Relaxed surfaces of AgY6S4 (Cmcm)

Miller indices refer to the conventional cell with roughly a = 3.9 Å, b = 13.0 Å, c = 20.2 Å. A slab's termination, or an adsorbate's site, needn't be the most stable one. Unless it was free, the lattice is the bulk crystal's, which may come from another functional.

A (130) slab (8 Ag, 32 S and 48 Y atoms), relaxed in r2SCAN:
88
Lattice="8.7209 0 0 0 20.2237 0 0 0 26.9815" pbc="T T F"
Ag 1.53 5.056 7.819
Y 4.507 5.056 7.984
S 5.187 2.419 8.193
S 5.187 7.692 8.193
Y 7.796 3.253 8.313
Y 7.796 6.859 8.313
S 0.013 0.744 8.777
Y 2.59 1.784 8.8
Y 2.59 8.328 8.8
S 0.013 9.368 8.777
Y 6.096 0.085 9.315
Y 6.096 10.027 9.315
S 3.443 10.906 9.296
S 3.443 19.429 9.296
Y 0.846 11.771 9.794
S 6.942 12.619 9.792
S 6.942 17.716 9.792
Y 0.846 18.564 9.794
Y 4.31 13.331 10.26
Y 4.31 17.005 10.26
Ag 1.921 15.168 10.528
Y 1.934 5.056 10.642
Ag 7.605 5.056 10.6
Y 7.663 15.168 10.653
Y 5.209 3.263 10.996
Y 5.209 6.849 10.996
S 2.583 2.455 11.351
S 2.583 7.657 11.351
Y 8.642 1.769 11.493
Y 8.642 8.343 11.493
S 6.073 0.796 11.857
S 6.073 9.316 11.857
Y 3.459 10.121 12.064
Y 3.459 20.215 12.064
S 0.801 10.862 12.283
S 0.801 19.474 12.283
Y 6.935 11.839 12.563
Y 6.935 18.496 12.563
S 4.318 12.589 12.84
S 4.318 17.747 12.84
Y 1.694 13.389 13.025
Y 1.694 16.946 13.025
Ag 4.963 5.056 13.422
Y 5.038 15.168 13.421
Y 7.94 5.056 13.561
Ag 8.016 15.168 13.559
Y 2.563 3.277 13.956
Y 2.563 6.835 13.956
S 8.661 2.477 14.141
S 8.661 7.635 14.141
Y 6.043 1.728 14.418
Y 6.043 8.384 14.418
S 3.457 0.75 14.698
S 3.457 9.362 14.698
Y 0.799 0.009 14.917
Y 0.799 10.103 14.917
S 6.906 10.907 15.124
S 6.906 19.428 15.124
Y 4.336 11.881 15.488
Y 4.336 18.455 15.488
S 1.675 12.567 15.63
S 1.675 17.769 15.63
Y 7.77 13.375 15.985
Y 7.77 16.961 15.985
Y 5.316 5.056 16.329
Y 2.323 15.168 16.339
Ag 5.373 15.168 16.381
Ag 2.337 5.056 16.453
Y 8.668 3.219 16.721
Y 8.668 6.893 16.721
Y 3.412 1.659 17.187
S 6.036 2.507 17.19
S 6.036 7.604 17.19
Y 3.412 8.453 17.187
S 0.815 0.795 17.686
S 0.815 9.317 17.686
Y 6.882 10.197 17.666
Y 6.882 20.139 17.666
S 4.245 10.856 18.204
Y 1.668 11.896 18.181
Y 1.668 18.439 18.181
S 4.245 19.48 18.204
Y 5.183 13.365 18.668
Y 5.183 16.97 18.668
S 7.791 12.531 18.788
S 7.791 17.804 18.788
Y 8.471 15.168 18.998
Ag 2.728 15.168 19.162

A (025) slab (6 Ag, 24 S and 36 Y atoms), relaxed in r2SCAN with the first 26 atoms held:
66
Lattice="3.9154 0 0 1.9577 38.0527 0 0 0 25.4981" pbc="T T F"
Y 1.958 33.579 10.812
Y 3.915 2.059 10.996
Y 1.958 5.461 11.076
Y 3.915 8.863 11.157
Y 3.915 15.395 11.34
Y 1.958 12.148 11.413
Y 3.915 19.509 11.811
S 1.958 21.426 12.069
Y 3.915 23.31 12.391
Ag 1.958 17.315 12.545
S 1.958 25.283 12.505
S 1.958 3.168 12.551
S 3.915 6.559 12.694
Y 3.915 27.218 12.789
S 1.958 9.824 12.884
S 3.915 13.214 13.027
Ag 1.958 37.121 13.034
S 1.958 29.152 13.074
Y 3.915 31.126 13.187
S 1.958 33.009 13.509
Y 3.915 34.926 13.767
Y 1.958 0.988 14.238
Y 3.915 4.235 14.165
Y 1.958 7.52 14.422
Y 3.915 10.922 14.502
Y 1.958 14.324 14.583
Y 3.915 0.101 7.811
Y 1.958 3.275 7.851
Y 3.915 6.671 8.021
Y 1.958 10.004 8.068
Y 1.958 14.091 8.47
S 3.915 16.005 8.462
S 3.915 19.797 8.96
S 1.958 35.78 9.06
Ag 3.915 11.873 9.204
Y 1.958 17.804 9.254
S 1.958 1.04 9.392
S 3.915 4.354 9.478
Y 1.958 21.642 9.482
S 3.915 23.627 9.481
S 1.958 7.739 9.594
Y 1.958 25.539 9.94
S 3.915 27.442 9.883
Ag 3.915 31.469 10.14
Y 1.958 29.274 10.404
Y 3.915 36.747 10.724
Y 1.958 20.757 14.7
Y 3.915 17.608 15.127
Y 1.958 25.167 15.172
Ag 3.915 22.932 15.401
Y 1.958 28.893 15.641
S 3.915 26.992 15.7
S 3.915 8.63 15.997
S 1.958 12.017 16.037
S 3.915 30.812 16.093
Y 1.958 32.801 16.097
S 3.915 15.177 16.303
Y 1.958 36.636 16.329
Ag 1.958 4.508 16.381
S 1.958 18.823 16.427
S 3.915 34.644 16.62
S 1.958 0.378 17.121
Y 3.915 2.289 17.112
Y 3.915 6.366 17.515
Y 1.958 9.754 17.571
Y 3.915 12.88 17.677

A (012) slab (6 Ag, 24 S and 36 Y atoms), relaxed in r2SCAN:
66
Lattice="3.9154 0 0 0 32.7714 0 0 0 29.1447" pbc="T T F"
Y 0 26.855 7.822
Y 1.958 30.068 8.039
Y 1.958 1.415 8.863
S 0 24.351 8.949
S 0 3.347 9.04
S 1.958 27.719 9.422
Ag 0 31.882 9.355
S 0 7.121 9.932
Y 1.958 5.075 10
Y 0 21.962 10.436
Y 1.958 25.304 10.631
Y 1.958 8.926 10.678
S 0 10.918 10.9
Y 0 28.716 11.02
Y 1.958 31.966 11.608
Y 1.958 12.748 11.667
Y 0 2.412 11.801
S 0 14.708 11.76
Ag 0 19.008 11.838
S 1.958 22.946 11.932
Y 1.958 16.617 12.359
S 0 26.268 12.362
Y 0 6.528 12.708
S 1.958 29.503 12.87
Ag 1.958 4.239 13.176
S 1.958 8.392 13.224
S 0 0.096 13.325
Y 1.958 20.584 13.374
Y 0 23.818 13.635
Y 0 10.249 13.698
S 1.958 12.136 14.218
Y 1.958 27.061 14.16
Y 0 14.051 14.572
Y 0 30.437 14.572
S 1.958 15.966 14.927
Y 1.958 1.041 14.985
Y 0 17.853 15.447
Y 0 4.283 15.51
Y 1.958 7.518 15.771
S 0 28.006 15.819
S 1.958 19.71 15.921
Ag 1.958 23.863 15.969
S 1.958 31.37 16.274
Y 0 21.574 16.436
S 0 1.834 16.782
Y 1.958 11.485 16.785
S 1.958 5.156 17.213
Ag 0 9.094 17.307
Y 0 25.69 17.344
S 0 13.394 17.384
Y 1.958 15.354 17.478
Y 1.958 28.907 17.537
Y 0 32.157 18.124
S 0 17.184 18.245
Y 1.958 2.798 18.513
Y 1.958 19.176 18.467
Y 0 6.14 18.709
Y 1.958 23.027 19.144
S 0 20.981 19.213
S 1.958 0.382 19.722
Ag 0 28.991 19.79
S 0 24.755 20.105
S 0 3.751 20.196
Y 1.958 26.687 20.282
Y 1.958 30.805 21.105
Y 0 1.247 21.323

A (132) slab (8 Ag, 32 S and 48 Y atoms), relaxed in r2SCAN:
88
Lattice="8.7209 0 0 -3.4472 21.0358 0 0 0 27.4487" pbc="T T F"
Y 5.069 5.013 8.018
S 2.528 5.962 8.028
Y -0.055 6.457 8.728
S 6.052 7.368 8.96
S 8.638 0.237 9.303
S -1.758 16.151 9.392
S 0.02 19.514 9.416
S 3.456 17.902 9.484
Ag 1.963 13.714 9.632
Y 2.532 1.001 9.665
Ag 4.952 2.689 9.7
Y 7.878 2.831 9.716
Y 3.456 7.917 9.667
Y 0.851 16.937 9.733
Y -2.618 18.735 9.748
Y 2.574 20.541 9.709
Y -0.97 13.573 9.796
Y 4.383 15.364 9.762
S 0.779 8.765 9.898
Y 2.569 4.466 10.473
Y 6.877 9.475 10.5
S 4.28 10.239 10.824
S -0.059 5.124 10.975
Y 1.662 10.958 11.304
Y 6.008 5.741 11.366
S 3.437 6.588 11.94
Y 4.992 12.576 12.085
Y -0.034 0.277 12.221
Y 0.818 7.282 12.335
Y -1.799 16.041 12.302
Y -0.057 19.739 12.313
Ag 2.386 2.086 12.443
Ag -0.724 12.534 12.421
Y 1.654 14.46 12.373
S 4.291 15.249 12.414
S 0.799 17.11 12.38
Y 3.469 17.847 12.351
S -2.634 18.701 12.402
S 2.622 20.413 12.352
Y 5.384 2.038 12.504
S 6.883 7.994 12.727
Y -0.042 3.709 13.257
Y 4.285 8.834 13.276
S 1.653 9.508 13.656
S 6.052 4.359 13.793
Y 3.42 5.033 14.172
Y -0.974 10.158 14.192
S 0.822 5.873 14.721
Y 2.321 11.829 14.945
Ag 8.429 1.334 15.027
Ag 5.318 11.781 15.005
S -1.829 16.202 15.047
S -0.034 19.654 15.035
Y 6.886 6.585 15.113
S 1.636 14.49 15.097
Y 4.315 15.164 15.136
Y 0.789 17.056 15.098
S 3.458 17.793 15.068
Y -2.664 18.863 15.146
Y 2.604 20.443 15.075
Y -0.982 13.59 15.227
Y 2.713 1.291 15.363
S 4.268 7.28 15.509
Y 6.042 2.91 16.144
Y 1.697 8.127 16.082
S -0.957 8.744 16.474
S 3.425 3.628 16.625
Y 0.828 4.392 16.949
Y 5.136 9.401 16.976
S 6.925 5.102 17.551
Y -0.046 0.294 17.653
Y -0.173 11.037 17.732
Ag 2.753 11.178 17.748
Y 1.684 14.362 17.74
Y -1.845 16.169 17.701
Y 3.407 17.966 17.716
Y -0.126 19.539 17.687
Ag 5.742 0.154 17.817
Y 4.249 5.951 17.782
Y 5.172 12.867 17.784
S 4.237 15.389 18.032
S 0.801 17.001 17.965
S -0.933 13.63 18.146
S -2.705 18.753 18.057
S 1.653 6.499 18.489
Y -0.961 7.41 18.721
S 5.176 7.906 19.42
Y 2.636 8.854 19.431

A (013) slab (8 Ag, 32 S and 48 Y atoms), relaxed in r2SCAN:
88
Lattice="3.9154 0 0 0 43.6482 0 0 0 27.3145" pbc="T T F"
S 0 38.775 7.612
S 0 32.126 7.82
Y 0 6.432 8.783
S 1.958 12.349 8.808
Y 1.958 3.119 8.937
Y 1.958 40.023 8.91
Y 0 43.496 8.948
Y 0 10.443 8.953
S 1.958 16.137 9.075
Ag 1.958 27.933 9.238
Y 1.958 33.292 9.161
S 1.958 19.976 9.262
S 1.958 23.814 9.307
Y 0 36.745 9.297
Y 0 14.178 9.49
Y 0 18.016 9.474
Y 0 21.904 9.578
Y 0 25.695 9.628
Y 0 30.243 9.647
Ag 1.958 8.317 9.877
S 0 4.282 10.448
S 1.958 0.9 10.548
S 0 41.266 10.54
S 1.958 37.989 10.707
Ag 0 33.799 11.53
Y 1.958 11.905 11.702
Y 1.958 5.483 11.931
Y 1.958 16.071 11.915
Y 0 2.105 12.049
Y 0 8.766 12.067
S 0 17.985 12.1
Y 1.958 19.883 12.126
S 0 21.843 12.198
Y 1.958 23.796 12.189
Y 1.958 42.356 12.172
S 0 25.772 12.319
Y 1.958 27.774 12.263
Y 0 39.121 12.271
S 0 29.709 12.375
Y 1.958 31.666 12.427
Y 1.958 35.861 12.518
Ag 0 13.903 12.771
S 1.958 3.298 13.644
S 1.958 9.917 13.626
S 0 6.527 13.67
S 0 43.555 13.688
Ag 1.958 39.57 14.544
Y 0 17.612 14.796
Y 0 21.807 14.888
S 1.958 23.764 14.939
Y 1.958 14.352 15.044
S 1.958 27.701 14.995
Y 0 11.117 15.143
Y 0 25.698 15.052
Y 0 29.677 15.126
S 1.958 31.63 15.116
Y 1.958 1.059 15.248
Y 0 33.59 15.189
S 1.958 35.488 15.215
Y 1.958 7.719 15.266
Y 0 4.342 15.383
Y 0 37.402 15.4
Y 0 41.568 15.612
Ag 1.958 19.674 15.784
S 0 15.484 16.608
S 0 8.925 16.767
S 1.958 12.206 16.775
S 1.958 5.542 16.867
Ag 0 1.508 17.438
Y 1.958 23.229 17.667
Y 1.958 27.778 17.686
Y 1.958 31.568 17.737
Y 1.958 35.456 17.84
Y 1.958 39.294 17.825
Y 1.958 16.727 18.017
S 0 29.659 18.008
Ag 0 25.54 18.077
S 0 33.497 18.053
Y 0 20.181 18.154
S 0 37.336 18.239
Y 0 6.705 18.378
Y 1.958 9.977 18.367
Y 0 13.449 18.404
Y 1.958 43.03 18.361
Y 1.958 3.393 18.532
S 0 41.124 18.507
S 1.958 21.347 19.494
S 1.958 14.697 19.702

A (025) slab (6 Ag, 24 S and 36 Y atoms), relaxed in r2SCAN with the first 25 atoms held:
66
Lattice="3.9154 0 0 1.9577 38.0527 0 0 0 26.9733" pbc="T T F"
S 3.915 16.8 11.558
Y 1.958 18.717 11.816
Y 3.915 26.078 12.214
Y 1.958 22.831 12.287
Y 1.958 29.363 12.471
Y 3.915 32.765 12.551
Y 1.958 36.168 12.632
Y 3.915 4.647 12.816
Y 1.958 1.4 12.889
Y 3.915 8.761 13.287
S 1.958 10.678 13.544
Y 3.915 12.561 13.867
Ag 1.958 6.567 14.02
S 1.958 14.535 13.98
S 3.915 30.473 14.027
S 1.958 33.863 14.169
Y 3.915 16.469 14.265
S 3.915 37.128 14.36
S 3.915 2.466 14.502
S 1.958 18.404 14.549
Ag 1.958 26.372 14.509
Y 3.915 20.378 14.663
S 1.958 22.261 14.985
Y 3.915 24.178 15.242
Y 1.958 31.539 15.641
S 1.958 29.461 7.706
Y 3.915 30.581 9.122
Y 1.958 27.403 9.38
Y 1.958 34.039 9.491
Y 3.915 37.313 9.541
Y 1.958 3.362 9.965
S 3.915 5.278 9.96
S 3.915 9.063 10.457
S 1.958 25.002 10.571
Ag 3.915 1.135 10.679
Y 1.958 7.065 10.756
S 3.915 28.429 10.822
S 1.958 31.675 10.884
Y 1.958 10.916 10.967
S 3.915 12.933 10.965
S 3.915 35.045 11.081
Y 1.958 14.865 11.443
Ag 3.915 20.822 11.507
Y 3.915 28.301 15.758
Y 3.915 34.827 15.919
Y 3.915 0.165 16.022
Y 1.958 3.555 16.117
Y 3.915 6.732 16.244
Y 1.958 10.018 16.156
Y 1.958 14.351 16.653
Ag 3.915 12.124 16.942
Y 1.958 18.111 17.117
S 3.915 16.195 17.173
S 1.958 35.934 17.502
S 1.958 1.26 17.559
S 3.915 20.038 17.56
Y 1.958 22.033 17.569
S 3.915 4.518 17.797
Y 1.958 25.887 17.816
Ag 3.915 31.804 17.863
S 3.915 23.885 18.09
S 3.915 27.676 18.625
Y 1.958 29.593 18.608
Y 1.958 33.663 19.006
Y 3.915 37.059 19.076
Y 3.915 2.187 19.162

A (131) slab (8 Ag, 32 S and 48 Y atoms), relaxed in r2SCAN with the first 32 atoms held:
88
Lattice="8.7209 0 0 2.6368 20.4297 0 0 0 27.5896" pbc="T T F"
S 2.591 6.857 11.594
Y 9.564 17.813 11.554
S 6.94 17.056 11.705
Y 4.32 16.227 11.851
Y 8.688 7.541 11.952
Y 7.643 14.404 11.972
Ag 1.916 14.392 12.051
S 6.089 8.445 12.365
Y 3.447 9.19 12.716
S 9.526 9.935 13.066
Ag 4.979 3.987 13.38
Y 7.972 3.976 13.459
Y 6.928 10.838 13.479
Y 2.574 2.153 13.581
S 8.675 1.323 13.726
S 4.303 11.522 13.837
Y 6.051 0.566 13.877
S 6.089 20.013 14.02
Y 2.574 5.692 14.087
Y 3.447 19.2 14.148
Y 1.683 12.278 14.209
S 9.526 18.386 14.276
Y 6.928 17.403 14.419
S 8.675 6.447 14.459
S 4.303 16.646 14.57
Y 10.404 15.817 14.716
Y 6.051 7.131 14.817
Y 5.006 13.993 14.838
Ag 8 13.982 14.916
S 3.452 8.035 15.23
Y 9.531 8.78 15.581
S 6.89 9.524 15.932
S 5.203 2.139 7.801
Ag 1.545 4.803 7.774
Y 7.811 2.948 8.031
Y 4.522 4.772 7.952
S 8.755 0.411 8.143
Y 2.603 1.428 8.302
Y 7.811 6.507 8.534
S 5.203 7.346 8.54
S 6.106 19.237 8.468
S 9.598 17.51 8.644
Y 8.757 20.117 8.595
Y 3.492 18.341 8.85
Y 7.018 16.763 9.088
Y 2.6 7.906 9.197
Ag 4.581 15.159 9.206
Y 10.39 15.019 9.341
S 8.741 8.917 9.364
Y 6.109 9.503 9.968
S 3.453 10.353 10.113
Ag 7.617 4.405 10.545
Y 1.938 4.385 10.569
Y 5.223 2.576 10.701
Y 9.564 11.168 10.674
S 2.596 1.72 10.913
S 6.951 11.925 10.909
Y 8.655 1.025 10.985
S 6.085 0.009 11.218
Y 5.221 6.107 11.209
Y 4.338 12.669 11.289
Y 6.102 19.619 11.319
S 3.446 18.853 11.448
Y 5.32 3.571 16.241
Ag 2.349 3.555 16.32
Y 8.681 1.703 16.373
Y 4.311 10.43 16.374
Y 3.421 0.101 16.614
S 6.047 0.937 16.736
S 1.659 11.125 16.657
Y 8.685 5.322 16.88
Y 9.53 18.738 16.877
S 3.464 19.593 17.003
Y 7.75 11.831 17.114
Y 4.324 16.945 17.185
S 6.895 18.008 17.281
Y 7.801 15.456 17.438
S 6.048 5.946 17.46
Y 3.446 6.829 17.581
Y 2.452 13.594 17.584
S 10.427 16.249 17.626
Ag 5.402 13.733 17.702
S 9.558 7.586 18.178
Y 6.875 8.44 18.314
S 4.275 9.082 18.926
Y 1.667 10.036 19.043
Y 5.249 11.546 19.591
S 7.795 10.595 19.689

A (012) slab (6 Ag, 24 S and 36 Y atoms), relaxed in r2SCAN:
66
Lattice="3.9154 0 0 0 32.7714 0 0 0 28.6109" pbc="T T F"
Y 0 25.432 7.979
S 1.958 19.349 8.457
Y 0 29.251 8.711
S 1.958 31.135 8.939
S 0 22.991 8.958
Ag 1.958 27.029 9.259
Y 0 13.982 9.458
Y 1.958 17.041 9.738
S 1.958 1.989 9.938
Y 0 20.396 9.918
Y 0 0.001 9.984
Y 0 3.736 10.687
Y 1.958 23.777 10.733
S 1.958 5.674 10.856
S 0 18.014 11.381
Y 0 7.5 11.493
S 1.958 9.394 11.461
Y 0 27.018 11.499
Ag 1.958 13.65 11.565
Y 1.958 30.158 11.705
S 1.958 21.261 11.802
Y 0 11.274 11.901
S 0 24.496 12.547
Y 1.958 1.384 12.727
Y 0 15.612 12.8
Y 1.958 18.848 13.116
S 1.958 27.863 13.218
Ag 0 31.888 13.176
S 0 3.248 13.254
Y 1.958 5.1 13.709
Y 0 22.013 13.684
S 0 7.035 14.071
Y 1.958 8.978 14.305
Y 1.958 25.364 14.305
S 0 10.922 14.54
Y 1.958 12.856 14.902
Y 0 28.715 14.927
S 0 14.709 15.357
Ag 0 18.84 15.435
S 1.958 22.864 15.393
Y 1.958 31.88 15.495
Y 0 2.344 15.811
Y 1.958 16.572 15.884
S 0 26.232 16.064
Y 0 6.682 16.71
S 1.958 29.466 16.809
Y 1.958 20.57 16.906
Ag 1.958 4.306 17.046
S 1.958 8.562 17.149
Y 0 10.457 17.118
Y 0 23.709 17.112
S 0 32.713 17.23
S 1.958 12.283 17.755
Y 0 14.22 17.924
Y 1.958 26.951 17.878
Y 0 17.956 18.627
S 1.958 15.968 18.673
Y 0 30.331 18.693
Y 1.958 0.916 18.872
Y 0 3.974 19.153
Ag 1.958 23.698 19.352
S 1.958 19.593 19.672
S 0 27.737 19.653
Y 0 21.476 19.9
S 1.958 31.379 20.154
Y 0 25.295 20.632

A (013) slab (8 Ag, 32 S and 48 Y atoms), relaxed in r2SCAN with the first 40 atoms held:
88
Lattice="3.9154 0 0 0 43.6482 0 0 0 27.1813" pbc="T T F"
Ag 1.958 5.206 11.564
Y 0 27.063 11.581
Y 0 31.201 11.727
S 1.958 33.133 11.834
Y 0 20.537 11.91
Y 1.958 23.832 11.908
Y 0 35.036 12.007
S 1.958 37.012 11.965
Y 1.958 17.139 12.097
Y 0 38.963 12.097
S 1.958 40.914 12.229
Y 0 42.89 12.187
Y 1.958 10.446 12.286
Y 0 13.741 12.284
S 1.958 1.145 12.36
Y 0 3.077 12.467
Y 0 7.215 12.614
Ag 1.958 29.072 12.631
S 0 25.022 13.434
S 0 18.361 13.624
S 1.958 21.63 13.557
S 1.958 14.969 13.748
Ag 0 10.919 14.551
Y 1.958 32.776 14.568
Y 1.958 36.914 14.714
S 0 38.846 14.821
Y 1.958 26.25 14.897
Y 0 29.545 14.895
Y 1.958 40.749 14.994
S 0 42.725 14.952
Y 1.958 1.028 15.084
Y 0 22.852 15.084
S 0 2.979 15.216
Y 1.958 4.955 15.174
S 0 6.858 15.347
Y 0 16.159 15.273
Y 1.958 19.454 15.271
Y 1.958 8.79 15.454
Y 1.958 12.928 15.601
Ag 0 34.785 15.618
S 1.958 3.438 7.81
S 0 7.125 7.763
Y 1.958 21.433 8.743
S 0 27.447 8.667
Y 1.958 25.537 8.822
S 0 31.266 8.878
Y 0 4.77 8.977
Y 1.958 14.795 9.041
Y 0 18.111 8.962
Y 0 11.529 9.144
S 0 35.13 9.084
Ag 0 43.048 9.133
Y 1.958 8.12 9.184
Y 1.958 33.161 9.232
S 0 38.976 9.186
Y 1.958 29.295 9.308
Y 1.958 37.065 9.366
Y 1.958 40.848 9.53
Y 1.958 1.637 9.668
Ag 0 23.384 9.726
S 1.958 19.299 10.444
S 0 15.915 10.605
S 1.958 12.636 10.7
S 0 9.305 10.756
S 1.958 30.686 16.425
S 0 27.355 16.481
S 1.958 24.076 16.576
S 0 20.692 16.737
Ag 1.958 16.607 17.456
Y 0 38.354 17.513
Y 0 42.791 17.651
Y 0 2.926 17.815
Y 0 6.83 17.949
Y 0 10.696 17.873
S 1.958 1.015 17.995
Y 1.958 28.462 18.037
Y 0 31.871 17.997
Ag 1.958 40.591 18.048
S 1.958 4.861 18.097
Y 0 25.196 18.141
Y 1.958 21.88 18.22
Y 1.958 35.221 18.204
S 1.958 8.725 18.304
Y 0 14.454 18.36
Y 0 18.558 18.439
S 1.958 12.544 18.515
S 1.958 32.866 19.419
S 0 36.553 19.371

A (135) slab (10 Ag, 40 S and 60 Y atoms), relaxed in r2SCAN with the first 43 atoms held:
110
Lattice="8.7209 0 0 -4.2576 24.8683 0 0 0 28.29" pbc="T T F"
Y 4.291 4.281 12.052
S 0.005 15.543 12.053
S 0.815 0.986 12.313
Ag -0.721 8.094 12.422
Y 5.006 8.14 12.358
Y 2.604 16.481 12.379
S 5.228 17.223 12.593
Y 1.764 22.618 12.573
S 1.666 4.723 12.685
Y -0.873 18.026 12.847
Y 6.894 1.486 12.968
Y 1.683 9.814 13.09
S 4.303 10.617 13.343
S -0.856 23.116 13.251
Y 7.767 5.222 13.363
Ag 1.531 19.746 13.514
S 4.253 1.985 13.623
Y -1.793 11.359 13.557
Y 4.525 19.7 13.579
S 0.806 12.297 13.884
Y -3.48 23.559 13.884
Y 3.447 13.078 14.145
Y 1.654 2.597 14.406
S 6.089 13.859 14.406
Y 2.369 6.455 14.711
Y -0.033 14.797 14.733
S 2.642 24.17 14.667
Ag 5.363 6.409 14.776
S 2.591 15.539 14.947
Y -0.873 20.933 14.927
S 7.75 3.039 15.039
Y 5.211 16.342 15.2
Y 0 24.67 15.322
Y -0.954 8.129 15.443
S -3.493 21.432 15.605
Y 5.13 3.538 15.717
S 1.666 8.933 15.697
Y 4.291 9.674 15.911
Y 1.888 18.016 15.932
Ag -1.105 18.062 15.868
S 1.616 0.301 15.977
S 6.89 10.613 16.237
Y 2.604 21.875 16.238
Ag 4.549 11.723 7.899
Y 1.594 11.517 8.01
S 0.883 14.087 8.439
Y -1.709 13.212 8.547
S 8.475 1.395 8.615
Y 4.422 8.678 8.783
S 0.581 5.389 8.997
Y 3.491 14.731 9.022
S -2.625 15.734 9.054
Y 6.061 2.006 9.476
Y 0.02 16.426 9.572
S 2.658 17.27 9.573
S 3.469 2.588 9.931
Y 6.993 6.157 9.991
Y -1.046 9.893 10.075
Y 5.226 18.153 10.136
S -0.875 18.987 10.066
S 4.308 6.372 10.186
Ag 2.014 9.763 10.2
Y 4.361 24.208 10.304
Y 0.84 3.154 10.447
Y 1.751 19.595 10.61
Y 4.325 11.538 10.744
Y 1.726 6.854 10.927
S 1.742 24.721 10.879
S -1.776 12.321 11.053
Y 0.851 13.081 11.147
Ag 4.162 21.299 11.146
S 6.913 3.69 11.289
Y -1.624 21.324 11.33
Y 3.409 0.399 11.598
S 3.452 14.008 11.59
Y 6.095 14.797 11.759
Y 0.798 11.372 16.536
Y 7.741 0.854 16.695
S 3.44 12.158 16.698
Y -0.203 4.845 16.948
S -0.026 22.464 16.977
Ag 2.736 4.841 17.139
Y 6.039 13.081 17.14
S -0.058 13.859 17.245
Y 5.244 19.277 17.325
S 5.161 1.363 17.447
Y 2.562 14.635 17.569
Y 5.143 6.566 17.677
Y -2.662 23.037 17.762
S 2.607 19.734 17.907
Y 2.555 1.926 17.996
Ag 4.903 16.394 18.095
S -0.952 7.176 18.223
Y 1.668 8.014 18.157
Y -0.767 16.318 18.223
S 3.451 23.542 18.384
S 4.234 8.895 18.716
Y 6.87 9.738 18.721
Y -0.008 20.275 18.667
Y 0.795 23.991 18.949
S 0.795 10.432 19.243
Y 3.4 11.436 19.262
S -2.663 20.858 19.394
Y 2.495 17.557 19.555
Y -0.127 12.955 19.742
S -1.635 24.742 19.674
S 6.006 12.085 19.85
Y 3.4 21.296 19.845
Y 5.289 14.662 20.288
Ag 2.328 14.474 20.415

A (134) slab (10 Ag, 40 S and 60 Y atoms), relaxed in r2SCAN:
110
Lattice="8.7209 0 0 1.8264 23.3031 0 0 0 29.1535" pbc="T T F"
S 8.439 2.45 7.715
Y 6.023 3.121 8.537
Ag 1.905 11.303 8.461
Y 7.674 11.083 8.624
S 6.966 13.688 8.808
S 3.427 3.78 8.865
Y 4.377 12.826 9.007
Y 9.576 14.388 9.329
S 3.46 15.385 9.262
Y 0.79 4.198 9.51
Y 8.584 0.545 9.632
Y 1.764 8.356 9.586
S 8.746 16.975 9.605
Y 6.106 16.123 9.733
S 5.203 18.726 9.917
S 6.863 5.005 10.09
Y 2.588 17.887 10.126
S 5.966 1.124 10.168
Y 7.828 19.377 10.444
Y 3.366 1.765 10.809
Y 4.224 5.629 10.803
Y 5.008 9.608 10.824
Ag 10.242 21.086 10.836
Ag 8.081 9.552 10.965
Y 4.446 21.151 10.972
S 1.596 6.193 11.264
Y 1.69 11.378 11.319
S 0.765 2.39 11.442
S 4.319 12.15 11.579
Y 6.938 12.959 11.592
Y 7.731 6.763 11.981
S 9.532 13.935 11.954
Y 3.465 14.696 12.037
Y 6.886 2.977 12.066
Y 7.852 22.534 12.131
S 6.086 15.495 12.308
Y 8.662 16.512 12.452
S 4.23 3.572 12.633
S 2.602 17.184 12.673
Y 5.22 18.067 12.749
S 5.243 23.095 12.719
Y 2.366 8.136 13.141
Y 0.791 0.337 13.269
Y 1.622 4.281 13.252
Ag 5.37 8.123 13.368
Y 1.92 19.747 13.433
Ag 7.635 19.767 13.371
Y 7.765 9.902 13.842
S 7.734 4.778 13.915
S 6.896 0.991 14.009
S 1.671 10.696 14.016
Y 4.287 11.481 14.185
S 6.896 12.437 14.382
Y 5.11 5.358 14.529
Y 4.258 1.586 14.577
Y 9.531 13.237 14.577
Y 5.231 21.117 14.625
S 3.445 14.037 14.771
Y 6.055 14.993 14.969
S 1.619 2.18 15.144
S 8.671 15.779 15.137
S 2.607 21.696 15.239
Y 2.577 16.572 15.312
Y 8.422 6.727 15.721
Ag 2.706 6.708 15.782
Ag 4.972 18.352 15.785
Y 7.724 2.834 15.884
Y 8.72 22.194 15.902
Y 7.976 18.339 16.013
S 5.099 3.379 16.434
Y 5.122 8.408 16.404
S 7.739 9.29 16.48
S 6.112 22.903 16.521
Y 1.68 9.962 16.701
S 4.256 10.979 16.845
Y 2.489 3.941 17.022
Y 1.629 0.194 17.088
Y 6.877 11.778 17.116
S 9.53 12.539 17.199
Y 2.61 19.711 17.172
Y 3.403 13.515 17.561
S 6.023 14.324 17.574
S 7.75 0.781 17.712
Y 8.652 15.097 17.834
S 8.746 20.282 17.889
Y 5.895 5.324 18.182
Ag 2.26 16.923 18.189
Y 5.149 1.406 18.344
Ag 8.82 5.388 18.318
Y 5.334 16.866 18.329
Y 6.118 20.846 18.351
Y 2.514 7.098 18.709
S 2.55 2.047 18.986
Y 7.753 8.587 19.028
S 3.478 21.469 19.063
S 5.139 7.749 19.236
Y 4.235 10.351 19.42
Y 8.652 2.626 19.521
S 1.595 9.499 19.548
Y 8.578 18.118 19.568
Y 9.552 22.276 19.644
Y 9.487 12.087 19.825
S 6.881 11.09 19.892
Y 5.965 13.649 20.146
S 3.376 12.786 20.346
S 6.914 22.694 20.289
Y 2.668 15.392 20.529
Y 2.492 0.05 20.617
Ag 8.436 15.172 20.692
S 0.076 0.721 21.438
